Relaxed structures from a DFT study of SiMe3(NMe2) adsorbed on bare Rh(111)

They can include metastable forms and reference structures, such as a clean host or a free molecule. Learned potentials proposed many of the starting structures, and made any amorphous part.

A slab (C5H15NRh64Si), relaxed in r2SCAN+rVV10 with the first 32 atoms held:
86
Lattice="10.7142 0 0 -5.3571 9.2788 0 0 0 27" pbc="T T F"
Rh 0 1.546 5
Rh 2.679 1.546 5
Rh 5.357 1.546 5
Rh 8.036 1.546 5
Rh -1.339 3.866 5
Rh 1.339 3.866 5
Rh 4.018 3.866 5
Rh 6.696 3.866 5
Rh -2.679 6.186 5
Rh 0 6.186 5
Rh 2.679 6.186 5
Rh 5.357 6.186 5
Rh -4.018 8.506 5
Rh -1.339 8.506 5
Rh 1.339 8.506 5
Rh 4.018 8.506 5
Rh 1.339 0.773 7.187
Rh 4.018 0.773 7.187
Rh 6.696 0.773 7.187
Rh 9.375 0.773 7.187
Rh 0 3.093 7.187
Rh 2.679 3.093 7.187
Rh 5.357 3.093 7.187
Rh 8.036 3.093 7.187
Rh -1.339 5.413 7.187
Rh 1.339 5.413 7.187
Rh 4.018 5.413 7.187
Rh 6.696 5.413 7.187
Rh -2.679 7.732 7.187
Rh 0 7.732 7.187
Rh 2.679 7.732 7.187
Rh 5.357 7.732 7.187
Rh 5.348 0.002 9.333
Rh 8.039 0.001 9.334
Rh 1.335 2.318 9.333
Rh 4.011 2.318 9.332
Rh 6.693 2.321 9.326
Rh 9.375 2.316 9.335
Rh -0.005 4.642 9.332
Rh 2.675 4.642 9.332
Rh 5.354 4.646 9.332
Rh 8.028 4.645 9.329
Rh -1.349 6.965 9.332
Rh 1.334 6.963 9.334
Rh 4.018 6.962 9.33
Rh -4.024 6.978 9.359
Rh -5.35 9.276 9.373
Rh -2.698 9.274 9.36
Rh -0.01 1.563 11.501
Rh 2.677 1.569 11.475
Rh 5.354 1.556 11.485
Rh 8.014 1.555 11.484
Rh -1.351 3.877 11.482
Rh 1.334 3.882 11.483
Rh 4.011 3.869 11.495
Rh 6.687 3.864 11.483
Rh -2.675 6.173 11.477
Rh -0.001 6.187 11.489
Rh 2.664 6.185 11.486
Rh 5.336 6.178 11.474
Rh -1.329 8.509 11.483
Rh 1.331 8.511 11.487
Rh 3.996 8.506 11.493
Rh -4.018 8.504 11.702
H -0.507 1.918 13.61
H 3.777 7.975 13.728
H -1.687 8.377 13.75
H -2.985 6.399 13.797
N -3.801 8.352 13.943
H 5.967 6.448 14.018
H 2.941 0.682 14.102
H 1.111 2.204 14.296
C -3.807 6.918 14.314
C -2.475 8.894 14.323
C 0.147 1.725 14.481
C 4.013 8.291 14.757
Si -5.091 9.203 14.918
H 3.195 8.941 15.079
H -0.33 2.252 15.315
H -3.653 6.788 15.393
H 3.995 7.389 15.375
H -2.271 8.72 15.387
C -4.574 9.136 16.722
H 1.628 0.513 16.941
H -4.332 8.134 17.079
H -0.063 0.213 17.317

A slab (C5H15NRh64Si), relaxed in r2SCAN+rVV10 with the first 32 atoms held:
86
Lattice="10.7142 0 0 -5.3571 9.2788 0 0 0 27" pbc="T T F"
Rh 0 1.546 5
Rh 2.679 1.546 5
Rh 5.357 1.546 5
Rh 8.036 1.546 5
Rh -1.339 3.866 5
Rh 1.339 3.866 5
Rh 4.018 3.866 5
Rh 6.696 3.866 5
Rh -2.679 6.186 5
Rh 0 6.186 5
Rh 2.679 6.186 5
Rh 5.357 6.186 5
Rh -4.018 8.506 5
Rh -1.339 8.506 5
Rh 1.339 8.506 5
Rh 4.018 8.506 5
Rh 1.339 0.773 7.187
Rh 4.018 0.773 7.187
Rh 6.696 0.773 7.187
Rh 9.375 0.773 7.187
Rh 0 3.093 7.187
Rh 2.679 3.093 7.187
Rh 5.357 3.093 7.187
Rh 8.036 3.093 7.187
Rh -1.339 5.413 7.187
Rh 1.339 5.413 7.187
Rh 4.018 5.413 7.187
Rh 6.696 5.413 7.187
Rh -2.679 7.732 7.187
Rh 0 7.732 7.187
Rh 2.679 7.732 7.187
Rh 5.357 7.732 7.187
Rh 2.674 0.001 9.335
Rh 5.351 0.002 9.337
Rh 8.03 0.003 9.335
Rh 10.709 0.004 9.336
Rh -1.343 2.327 9.344
Rh 1.334 2.323 9.333
Rh 4.013 2.322 9.337
Rh 6.692 2.324 9.337
Rh -2.679 4.641 9.342
Rh -0.001 4.64 9.343
Rh 2.673 4.643 9.333
Rh 5.354 4.643 9.335
Rh -1.341 6.958 9.342
Rh 1.331 6.959 9.345
Rh 4.012 6.962 9.336
Rh 6.695 6.96 9.333
Rh -0.005 1.542 11.489
Rh 8.022 1.544 11.489
Rh 2.672 1.551 11.491
Rh 5.348 1.552 11.493
Rh -1.358 3.863 11.522
Rh 1.338 3.867 11.478
Rh 4.011 3.869 11.491
Rh 6.677 3.871 11.491
Rh -2.701 6.199 11.488
Rh -0.006 6.204 11.522
Rh 2.68 6.192 11.49
Rh 5.348 6.192 11.491
Rh -4.028 8.511 11.491
Rh -1.353 8.52 11.491
Rh 1.335 8.518 11.489
Rh 4.01 8.51 11.492
H -1.204 3.771 13.479
H 0.143 6.122 13.481
H 1.156 2.11 14.003
H 2.766 4.925 13.996
C -1.298 4.013 14.601
C -0.117 6.08 14.601
H -2.228 4.581 14.694
H -1.079 6.591 14.692
C 1.253 2.155 15.096
H -1.399 3.04 15.08
N -0.169 4.738 15.063
C 2.779 4.823 15.09
H 0.667 6.661 15.084
H 3.679 4.257 15.346
H 2.199 1.668 15.352
H 0.448 1.555 15.527
H 2.887 5.823 15.517
Si 1.266 3.919 15.696
C 1.191 3.966 17.562
H 0.297 3.461 17.934
H 1.171 4.995 17.929
H 2.062 3.472 18

A slab (C5H15NRh64Si), relaxed in rev-vdW-DF2 with the first 32 atoms held:
86
Lattice="10.7806 0 0 -5.3903 9.3363 0 0 0 27.1674" pbc="T T F"
Rh 0 1.556 5.031
Rh 2.696 1.556 5.031
Rh 5.39 1.556 5.031
Rh 8.086 1.556 5.031
Rh -1.347 3.89 5.031
Rh 1.347 3.89 5.031
Rh 4.043 3.89 5.031
Rh 6.737 3.89 5.031
Rh -2.696 6.224 5.031
Rh 0 6.224 5.031
Rh 2.696 6.224 5.031
Rh 5.39 6.224 5.031
Rh -4.043 8.559 5.031
Rh -1.347 8.559 5.031
Rh 1.347 8.559 5.031
Rh 4.043 8.559 5.031
Rh 1.347 0.778 7.232
Rh 4.043 0.778 7.232
Rh 6.737 0.778 7.232
Rh 9.433 0.778 7.232
Rh 0 3.112 7.232
Rh 2.696 3.112 7.232
Rh 5.39 3.112 7.232
Rh 8.086 3.112 7.232
Rh -1.347 5.447 7.232
Rh 1.347 5.447 7.232
Rh 4.043 5.447 7.232
Rh 6.738 5.447 7.232
Rh -2.696 7.78 7.232
Rh 0 7.78 7.232
Rh 2.696 7.78 7.232
Rh 5.39 7.78 7.232
Rh 2.693 -0.001 9.393
Rh 5.386 0.001 9.389
Rh 8.077 -0.001 9.392
Rh 10.775 0.004 9.39
Rh -1.351 2.342 9.393
Rh 1.339 2.342 9.395
Rh 4.035 2.338 9.393
Rh 6.732 2.337 9.392
Rh -2.698 4.672 9.389
Rh -0.006 4.689 9.427
Rh 2.685 4.674 9.395
Rh 5.383 4.673 9.393
Rh -4.043 7.005 9.393
Rh -1.341 6.999 9.417
Rh 1.327 6.997 9.427
Rh 4.031 7.006 9.395
Rh -1.363 3.883 11.548
Rh -2.724 6.229 11.55
Rh -1.366 8.581 11.55
Rh 1.346 8.576 11.547
Rh -0.012 1.555 11.557
Rh 2.686 1.561 11.557
Rh 5.384 1.568 11.557
Rh 8.076 1.562 11.567
Rh 1.346 3.886 11.564
Rh 4.043 3.89 11.559
Rh 6.725 3.89 11.557
Rh 2.698 6.228 11.564
Rh 5.382 6.23 11.557
Rh -4.06 8.568 11.562
Rh 4.038 8.57 11.557
Rh -0.01 6.231 11.785
H 1.592 3.486 13.812
H -2.374 6.213 13.848
H 3.195 6.183 13.803
H -1.202 8.278 13.842
N -0.257 6.377 14.052
H -1.534 4.665 14.162
H 0.557 8.352 14.165
C -1.547 5.734 14.414
C -0.369 7.814 14.413
C 1.173 3.772 14.799
C 2.724 6.461 14.769
H 2.672 7.559 14.809
H 0.204 3.264 14.907
Si 1.087 5.617 15.064
H -1.768 5.865 15.491
H -0.6 7.937 15.488
H 1.861 3.354 15.554
H 3.424 6.128 15.555
C 0.647 5.895 16.879
H -0.303 5.43 17.178
H 0.617 6.957 17.162
H 1.44 5.423 17.481

A slab (C5H15NRh64Si), relaxed in vdW-DF2 with the first 32 atoms held:
86
Lattice="11.1738 0 0 -5.5869 9.6768 0 0 0 28.1583" pbc="T T F"
Rh 0 1.612 5.215
Rh 2.794 1.612 5.215
Rh 5.587 1.612 5.215
Rh 8.381 1.612 5.215
Rh -1.396 4.032 5.215
Rh 1.396 4.032 5.215
Rh 4.19 4.032 5.215
Rh 6.983 4.032 5.215
Rh -2.794 6.451 5.215
Rh 0 6.451 5.215
Rh 2.794 6.451 5.215
Rh 5.587 6.451 5.215
Rh -4.19 8.871 5.215
Rh -1.396 8.871 5.215
Rh 1.396 8.871 5.215
Rh 4.19 8.871 5.215
Rh 1.396 0.806 7.495
Rh 4.19 0.806 7.495
Rh 6.983 0.806 7.495
Rh 9.777 0.806 7.495
Rh 0 3.226 7.495
Rh 2.794 3.226 7.495
Rh 5.587 3.226 7.495
Rh 8.381 3.226 7.495
Rh -1.396 5.645 7.495
Rh 1.396 5.645 7.495
Rh 4.19 5.645 7.495
Rh 6.983 5.645 7.495
Rh -2.794 8.064 7.495
Rh 0 8.064 7.495
Rh 2.794 8.064 7.495
Rh 5.587 8.064 7.495
Rh 8.373 -0.001 9.731
Rh 11.168 0.003 9.729
Rh -1.4 2.426 9.731
Rh 1.388 2.427 9.732
Rh 4.184 2.422 9.732
Rh 6.979 2.422 9.732
Rh -2.795 4.842 9.728
Rh 2.784 4.844 9.73
Rh 5.581 4.843 9.732
Rh -4.191 7.261 9.73
Rh 4.179 7.261 9.732
Rh -2.797 9.676 9.73
Rh -0.004 9.676 9.728
Rh -0.006 4.86 9.769
Rh -1.388 7.252 9.762
Rh 1.375 7.252 9.769
Rh -0.011 1.611 11.977
Rh 2.786 1.616 11.978
Rh 5.581 1.624 11.979
Rh 8.372 1.618 11.989
Rh -1.413 4.024 11.967
Rh 1.399 4.025 11.975
Rh 4.191 4.031 11.979
Rh 6.971 4.032 11.979
Rh -2.822 6.455 11.966
Rh 2.8 6.453 11.976
Rh 5.58 6.456 11.978
Rh -4.205 8.879 11.981
Rh -1.415 8.893 11.967
Rh 1.395 8.889 11.967
Rh 4.186 8.88 11.978
Rh -0.003 6.453 12.223
H 1.423 3.729 14.431
H 3.069 6.537 14.426
H -2.354 6.434 14.5
H -1.144 8.507 14.499
N -0.244 6.592 14.792
H -1.552 4.898 14.859
H 0.587 8.564 14.858
C -1.572 5.96 15.102
C -0.347 8.059 15.102
C 1.161 3.962 15.47
C 2.739 6.656 15.465
H 0.22 3.454 15.696
H 2.721 7.726 15.685
Si 1.09 5.813 15.8
H 1.939 3.52 16.102
H 3.506 6.197 16.098
H -1.839 6.089 16.16
H -0.589 8.229 16.159
C 0.674 6.062 17.637
H -0.272 5.596 17.924
H 0.633 7.116 17.922
H 1.46 5.593 18.237
